Relaxed structures: P-4m2 AlInP2(100) [zincblende (110)] on I-42d CuInS2(101)

3 cells of AlInP2(100) on 2 of CuInS2(101), with [001] along [010]; the film is strained by +3.2% and −3.4% in the plane and +0.6% along its normal. The learned potential PET-MAD placed the film on the substrate, for up to three pairs of terminations. DFT then relaxed up to 6 Å on each side of the interface, with the rest of the substrate held and the rest of the film rigid, and the same atoms of each slab alone.

The interface (15 Al, 20 Cu, 35 In, 30 P and 40 S atoms), relaxed in r2SCAN+rVV10:
140
Lattice="5.4971 0 0 0 12.3887 0 0 0 57.6" pbc="T T F"
S 1.353 5.666 7.051
S 4.101 11.86 7.051
In 3.139 1.217 8.335
S 4.359 3.288 8.252
In 0.39 7.411 8.335
S 1.611 9.483 8.252
In 2.766 5.019 8.916
In 0.017 11.214 8.916
S 1.266 0.827 9.833
S 4.014 7.021 9.833
Cu 5.394 2.672 10.191
Cu 2.646 8.867 10.191
S 1.237 4.461 10.835
S 3.985 10.655 10.835
Cu 2.767 0.115 11.437
Cu 0.018 6.309 11.437
S 4.109 1.922 11.947
S 1.361 8.117 11.947
In 2.748 3.852 12.695
In 0 10.046 12.695
S 4.282 5.705 13.311
S 1.534 11.899 13.311
In 0 1.364 13.926
In 2.748 7.559 13.926
S 1.374 3.289 14.685
S 4.123 9.483 14.685
Cu 0 5.071 15.158
Cu 2.748 11.266 15.158
S 3.963 0.73 15.774
S 1.215 6.925 15.774
Cu 2.748 2.584 16.39
Cu 0 8.778 16.39
S 4.123 4.367 16.862
S 1.374 10.561 16.862
In 0 0.097 17.621
In 2.748 6.291 17.621
S 1.534 1.95 18.237
S 4.282 8.144 18.237
In 0 3.803 18.853
In 2.748 9.998 18.853
S 1.374 5.728 19.612
S 4.123 11.922 19.612
Cu 2.748 1.316 20.084
Cu 0 7.51 20.084
S 3.963 3.17 20.7
S 1.215 9.364 20.7
Cu 2.748 5.023 21.316
Cu 0 11.217 21.316
S 1.374 0.611 21.789
S 4.123 6.806 21.789
In 0 2.536 22.547
In 2.748 8.73 22.547
S 1.534 4.389 23.163
S 4.282 10.584 23.163
In 2.748 0.048 23.779
In 0 6.243 23.779
S 4.123 1.972 24.538
S 1.374 8.167 24.538
Cu 2.748 3.755 25.011
Cu 0 9.95 25.011
S 3.963 5.609 25.626
S 1.215 11.803 25.626
Cu 0.187 1.392 26.149
Cu 2.644 7.367 26.289
S 4.198 9.061 26.679
S 1.367 3.22 26.81
In 2.976 11.09 27.208
S 4.016 0.857 27.657
In 5.353 4.971 27.757
S 1.605 6.76 28.239
In 0.116 8.665 28.717
In 1.796 1.747 28.892
S 1.421 10.758 29.11
Cu 5.38 12.322 29.195
S 4.208 4.58 30.14
Cu 2.86 6.539 30.35
S 4.059 8.654 30.629
Cu 3.034 10.772 30.82
S 4.082 0.41 30.925
Cu 3.233 2.616 30.888
P 1.341 2.535 32.111
Al 0.112 4.62 32.134
P 1.379 6.619 32.051
Al 0.13 8.63 32.356
P 1.373 10.713 32.37
Al 0.206 0.412 32.482
In 2.851 2.53 34.212
P 4.355 4.574 34.193
In 2.788 6.592 34.163
P 4.333 8.633 34.339
In 2.917 10.732 34.35
P 4.337 0.454 34.412
P 1.357 2.514 36.28
Al 0.096 4.565 36.264
P 1.364 6.6 36.28
Al 0.129 8.65 36.318
P 1.334 10.739 36.331
Al 0.149 0.442 36.352
P 4.354 0.425 38.322
In 2.875 2.487 38.322
P 4.354 4.554 38.322
In 2.875 6.617 38.322
P 4.354 8.684 38.322
In 2.875 10.746 38.322
Al 0.124 0.418 40.334
P 1.346 2.48 40.334
Al 0.124 4.548 40.334
P 1.346 6.61 40.334
Al 0.124 8.677 40.334
P 1.346 10.739 40.334
P 4.354 0.425 42.346
In 2.875 2.487 42.346
P 4.354 4.554 42.346
In 2.875 6.617 42.346
P 4.354 8.684 42.346
In 2.875 10.746 42.346
Al 0.124 0.418 44.358
P 1.346 2.48 44.358
Al 0.124 4.548 44.358
P 1.346 6.61 44.358
Al 0.124 8.677 44.358
P 1.346 10.739 44.358
In 2.891 2.484 46.341
In 2.891 6.613 46.341
In 2.891 10.743 46.341
P 4.382 0.419 46.385
P 4.382 4.549 46.385
P 4.382 8.678 46.385
Al 0.145 0.419 48.437
P 1.369 2.483 48.395
Al 0.145 4.549 48.437
P 1.369 6.613 48.395
Al 0.145 8.678 48.437
P 1.369 10.742 48.395
In 3.289 2.485 49.996
In 3.289 6.615 49.996
In 3.289 10.744 49.996
P 4.566 0.419 50.546
P 4.566 4.549 50.546
P 4.566 8.678 50.546

The strained slab of P-4m2 AlInP2(100) [zincblende (110)] alone (15 Al, 15 In and 30 P atoms), relaxed in r2SCAN+rVV10:
60
Lattice="5.4971 0 0 0 12.3887 0 0 0 32" pbc="T T F"
P 1.439 2.485 6.745
P 1.439 6.615 6.745
P 1.438 10.744 6.745
Al 0.458 0.421 7.399
Al 0.458 4.55 7.4
Al 0.458 8.679 7.4
In 2.829 2.484 8.892
In 2.829 6.613 8.891
In 2.828 10.742 8.892
P 4.302 0.419 9.055
P 4.303 4.548 9.055
P 4.302 8.678 9.054
Al 0.115 0.416 11.045
P 1.347 2.481 10.989
Al 0.115 4.546 11.045
P 1.347 6.61 10.989
Al 0.114 8.675 11.044
P 1.346 10.74 10.99
P 4.326 0.41 13.031
In 2.847 2.472 13.032
P 4.326 4.54 13.031
In 2.847 6.602 13.032
P 4.326 8.669 13.031
In 2.847 10.732 13.032
Al 0.096 0.404 15.043
P 1.318 2.466 15.043
Al 0.096 4.533 15.043
P 1.318 6.595 15.043
Al 0.096 8.663 15.043
P 1.318 10.725 15.043
P 4.326 0.41 17.055
In 2.847 2.472 17.056
P 4.326 4.54 17.055
In 2.847 6.602 17.056
P 4.326 8.669 17.055
In 2.847 10.732 17.056
Al 0.096 0.404 19.067
P 1.318 2.466 19.067
Al 0.096 4.533 19.067
P 1.318 6.595 19.067
Al 0.096 8.663 19.067
P 1.318 10.725 19.067
P 4.354 0.405 21.095
In 2.864 2.469 21.051
P 4.354 4.534 21.095
In 2.864 6.599 21.051
P 4.354 8.664 21.095
In 2.864 10.728 21.051
Al 0.117 0.405 23.147
P 1.341 2.469 23.105
Al 0.117 4.534 23.147
P 1.341 6.598 23.105
Al 0.117 8.664 23.147
P 1.341 10.728 23.105
In 3.261 2.471 24.705
In 3.261 6.6 24.705
In 3.261 10.73 24.705
P 4.538 0.405 25.255
P 4.538 4.534 25.255
P 4.538 8.664 25.255

The interface (15 Al, 20 Cu, 35 In, 30 P and 40 S atoms), relaxed in r2SCAN+rVV10:
140
Lattice="5.4971 0 0 0 12.3887 0 0 0 57.6" pbc="T T F"
S 1.465 2.058 6.908
S 4.213 8.253 6.908
Cu 5.491 0.662 7.544
Cu 2.743 6.857 7.544
Cu 0.31 3.42 8.196
Cu 3.058 9.614 8.196
S 1.242 5.568 8.375
S 3.99 11.762 8.375
In 2.645 1.441 8.956
In 5.393 7.635 8.956
S 4.224 3.237 9.739
S 1.476 9.432 9.739
In 2.75 5.154 10.324
In 0.001 11.348 10.324
S 1.394 0.859 11.063
S 4.143 7.053 11.063
Cu 0.013 2.629 11.546
Cu 2.761 8.823 11.546
S 1.215 4.486 12.157
S 3.963 10.68 12.157
Cu 2.748 0.145 12.773
Cu 0 6.339 12.773
S 4.123 1.927 13.246
S 1.374 8.122 13.246
In 2.748 3.852 14.005
In 0 10.046 14.005
S 4.282 5.705 14.621
S 1.534 11.899 14.621
In 0 1.364 15.236
In 2.748 7.559 15.236
S 1.374 3.289 15.995
S 4.123 9.483 15.995
Cu 0 5.071 16.468
Cu 2.748 11.266 16.468
S 3.963 0.73 17.084
S 1.215 6.925 17.084
Cu 2.748 2.584 17.7
Cu 0 8.778 17.7
S 4.123 4.367 18.172
S 1.374 10.561 18.172
In 0 0.097 18.931
In 2.748 6.291 18.931
S 1.534 1.95 19.547
S 4.282 8.144 19.547
In 0 3.803 20.163
In 2.748 9.998 20.163
S 1.374 5.728 20.921
S 4.123 11.922 20.921
Cu 2.748 1.316 21.394
Cu 0 7.51 21.394
S 3.963 3.17 22.01
S 1.215 9.364 22.01
Cu 2.748 5.023 22.626
Cu 0 11.217 22.626
S 1.374 0.611 23.099
S 4.123 6.806 23.099
In 0 2.536 23.857
In 2.748 8.73 23.857
S 1.534 4.389 24.473
S 4.282 10.584 24.473
In 2.748 0.048 25.089
In 0 6.243 25.089
S 1.34 8.207 25.793
S 4.109 1.981 25.858
Cu 2.759 3.789 26.31
Cu 5.441 9.943 26.365
S 3.934 5.637 26.914
S 1.255 11.758 26.992
Cu 0.304 1.355 27.156
Cu 2.796 7.586 27.439
S 1.38 3.097 28.002
S 4.194 9.242 28.138
In 0.029 5.106 28.748
In 2.703 11.008 28.897
S 1.458 6.986 29.167
S 4.017 0.395 30.119
In 2.544 2.478 30.053
In 5.161 8.239 30.398
S 4.508 3.96 30.693
S 1.028 10.516 30.713
P 1.966 6.307 32.317
Al 3.363 0.196 32.393
P 2.319 10.371 32.414
P 2.161 2.261 32.514
Al 3.429 8.13 32.496
Al 3.314 4.426 32.629
P 4.67 0.089 34.382
In 0.529 2.226 34.449
In 0.678 10.427 34.418
P 4.675 4.336 34.545
In 0.737 6.352 34.468
P 4.683 8.385 34.496
Al 3.402 0.13 36.447
P 2.151 2.186 36.428
Al 3.379 4.265 36.504
P 2.195 6.341 36.52
Al 3.41 8.397 36.49
P 2.176 10.46 36.458
P 4.667 0.136 38.491
In 0.649 2.199 38.492
P 4.667 4.266 38.491
In 0.649 6.328 38.492
P 4.667 8.395 38.491
In 0.649 10.458 38.492
Al 3.4 0.13 40.503
P 2.178 2.192 40.503
Al 3.4 4.259 40.503
P 2.178 6.322 40.503
Al 3.4 8.389 40.503
P 2.178 10.451 40.503
P 4.667 0.136 42.515
In 0.649 2.199 42.515
P 4.667 4.266 42.515
In 0.649 6.328 42.515
P 4.667 8.395 42.515
In 0.649 10.458 42.515
Al 3.4 0.13 44.527
P 2.178 2.192 44.527
Al 3.4 4.259 44.527
P 2.178 6.322 44.527
Al 3.4 8.389 44.527
P 2.178 10.451 44.527
In 0.633 2.195 46.511
In 0.633 6.325 46.511
In 0.633 10.454 46.511
P 4.639 0.131 46.555
P 4.639 4.26 46.555
P 4.639 8.39 46.555
Al 3.379 0.131 48.607
P 2.155 2.195 48.564
Al 3.379 4.261 48.607
P 2.155 6.325 48.564
Al 3.379 8.39 48.607
P 2.155 10.454 48.564
In 0.235 2.197 50.165
In 0.235 6.326 50.165
In 0.235 10.456 50.165
P 4.455 0.131 50.715
P 4.455 4.26 50.715
P 4.455 8.39 50.715

The interface (15 Al, 20 Cu, 35 In, 30 P and 40 S atoms), relaxed in r2SCAN+rVV10:
140
Lattice="5.4971 0 0 0 12.3887 0 0 0 57.6" pbc="T T F"
S 1.465 2.058 6.845
S 4.213 8.253 6.845
Cu 5.491 0.662 7.482
Cu 2.743 6.857 7.482
Cu 0.31 3.42 8.133
Cu 3.058 9.614 8.133
S 1.242 5.568 8.312
S 3.99 11.762 8.312
In 2.645 1.441 8.893
In 5.393 7.635 8.893
S 4.224 3.237 9.677
S 1.476 9.432 9.677
In 2.75 5.154 10.262
In 0.001 11.348 10.262
S 1.394 0.859 11.001
S 4.143 7.053 11.001
Cu 0.013 2.629 11.484
Cu 2.761 8.823 11.484
S 1.215 4.486 12.095
S 3.963 10.68 12.095
Cu 2.748 0.145 12.711
Cu 0 6.339 12.711
S 4.123 1.927 13.184
S 1.374 8.122 13.184
In 2.748 3.852 13.943
In 0 10.046 13.943
S 4.282 5.705 14.558
S 1.534 11.899 14.558
In 0 1.364 15.174
In 2.748 7.559 15.174
S 1.374 3.289 15.933
S 4.123 9.483 15.933
Cu 0 5.071 16.406
Cu 2.748 11.266 16.406
S 3.963 0.73 17.021
S 1.215 6.925 17.021
Cu 2.748 2.584 17.637
Cu 0 8.778 17.637
S 4.123 4.367 18.11
S 1.374 10.561 18.11
In 0 0.097 18.869
In 2.748 6.291 18.869
S 1.534 1.95 19.485
S 4.282 8.144 19.485
In 0 3.803 20.101
In 2.748 9.998 20.101
S 1.374 5.728 20.859
S 4.123 11.922 20.859
Cu 2.748 1.316 21.332
Cu 0 7.51 21.332
S 3.963 3.17 21.948
S 1.215 9.364 21.948
Cu 2.748 5.023 22.564
Cu 0 11.217 22.564
S 1.374 0.611 23.036
S 4.123 6.806 23.036
In 0 2.536 23.795
In 2.748 8.73 23.795
S 1.534 4.389 24.411
S 4.282 10.584 24.411
In 2.748 0.048 25.027
In 0 6.243 25.027
S 4.099 2.006 25.738
S 1.415 8.112 25.834
Cu 0.032 9.898 26.215
Cu 2.753 3.785 26.263
S 1.181 11.798 26.816
S 3.973 5.612 26.935
Cu 0.085 1.376 27.355
Cu 2.683 7.379 27.658
S 4.093 9.205 27.871
S 1.468 3.066 28.007
In 2.863 11.291 28.555
In 5.476 4.858 28.757
S 4.347 0.718 29.131
S 1.383 6.751 29.608
In 5.342 8.777 29.912
In 2.572 2.119 30.151
S 1.84 10.171 30.477
S 3.859 4.432 30.702
In 0.914 1.955 32.341
In 0.954 6.443 32.306
P 4.643 0.191 32.408
P 5.137 4.239 32.418
P 4.936 8.467 32.417
In 0.722 10.7 32.688
P 2.481 6.357 34.317
P 2.416 2.276 34.399
Al 3.692 4.289 34.388
Al 3.62 8.46 34.392
Al 3.711 0.245 34.502
P 2.471 10.547 34.473
In 0.926 2.281 36.428
P 4.931 4.335 36.418
In 0.937 6.383 36.385
P 4.921 8.433 36.403
In 0.903 10.503 36.449
P 4.968 0.207 36.497
Al 3.667 0.195 38.446
P 2.445 2.258 38.446
Al 3.667 4.325 38.446
P 2.445 6.387 38.446
Al 3.667 8.454 38.446
P 2.445 10.517 38.446
P 4.934 0.202 40.458
In 0.916 2.264 40.458
P 4.934 4.331 40.458
In 0.916 6.394 40.458
P 4.934 8.461 40.458
In 0.916 10.523 40.458
Al 3.667 0.195 42.47
P 2.445 2.258 42.47
Al 3.667 4.325 42.47
P 2.445 6.387 42.47
Al 3.667 8.454 42.47
P 2.445 10.517 42.47
P 4.934 0.202 44.482
In 0.916 2.264 44.482
P 4.934 4.331 44.482
In 0.916 6.394 44.482
P 4.934 8.461 44.482
In 0.916 10.523 44.482
Al 3.651 0.205 46.468
P 2.417 2.27 46.526
Al 3.651 4.335 46.468
P 2.417 6.399 46.526
Al 3.651 8.465 46.468
P 2.417 10.529 46.526
P 4.955 0.203 48.464
P 4.955 4.332 48.464
P 4.955 8.462 48.464
In 0.933 2.267 48.621
In 0.933 6.396 48.621
In 0.933 10.526 48.621
Al 3.303 0.21 50.121
Al 3.303 4.339 50.121
Al 3.303 8.469 50.121
P 2.317 2.271 50.773
P 2.317 6.4 50.773
P 2.317 10.53 50.773

The strained slab of P-4m2 AlInP2(100) [zincblende (110)] alone (15 Al, 15 In and 30 P atoms), relaxed in r2SCAN+rVV10:
60
Lattice="5.4971 0 0 0 12.3887 0 0 0 32" pbc="T T F"
P 4.728 0.196 6.738
P 4.728 4.325 6.738
P 4.728 8.455 6.738
In 0.515 2.261 7.281
In 0.515 6.39 7.281
In 0.515 10.52 7.281
Al 3.663 0.196 8.845
Al 3.663 4.325 8.845
Al 3.663 8.455 8.845
P 2.43 2.261 8.891
P 2.43 6.39 8.891
P 2.43 10.52 8.891
P 4.904 0.196 10.906
In 0.896 2.26 10.933
P 4.904 4.325 10.906
In 0.896 6.39 10.933
P 4.904 8.455 10.906
In 0.896 10.52 10.933
Al 3.661 0.196 12.931
P 2.439 2.258 12.931
Al 3.661 4.325 12.931
P 2.439 6.388 12.931
Al 3.661 8.455 12.931
P 2.439 10.517 12.931
P 4.928 0.202 14.943
In 0.91 2.264 14.943
P 4.928 4.332 14.943
In 0.91 6.394 14.943
P 4.928 8.461 14.943
In 0.91 10.524 14.943
Al 3.661 0.196 16.955
P 2.439 2.258 16.955
Al 3.661 4.325 16.955
P 2.439 6.388 16.955
Al 3.661 8.455 16.955
P 2.439 10.517 16.955
P 4.928 0.202 18.967
In 0.91 2.264 18.967
P 4.928 4.332 18.967
In 0.91 6.394 18.967
P 4.928 8.461 18.967
In 0.91 10.524 18.967
Al 3.644 0.206 20.953
P 2.41 2.27 21.011
Al 3.644 4.335 20.953
P 2.41 6.4 21.011
Al 3.644 8.465 20.953
P 2.41 10.529 21.011
P 4.949 0.203 22.949
P 4.949 4.333 22.949
P 4.949 8.462 22.949
In 0.927 2.267 23.106
In 0.927 6.397 23.106
In 0.927 10.526 23.106
Al 3.296 0.21 24.606
Al 3.296 4.34 24.606
Al 3.296 8.469 24.606
P 2.31 2.271 25.258
P 2.31 6.401 25.258
P 2.31 10.53 25.258
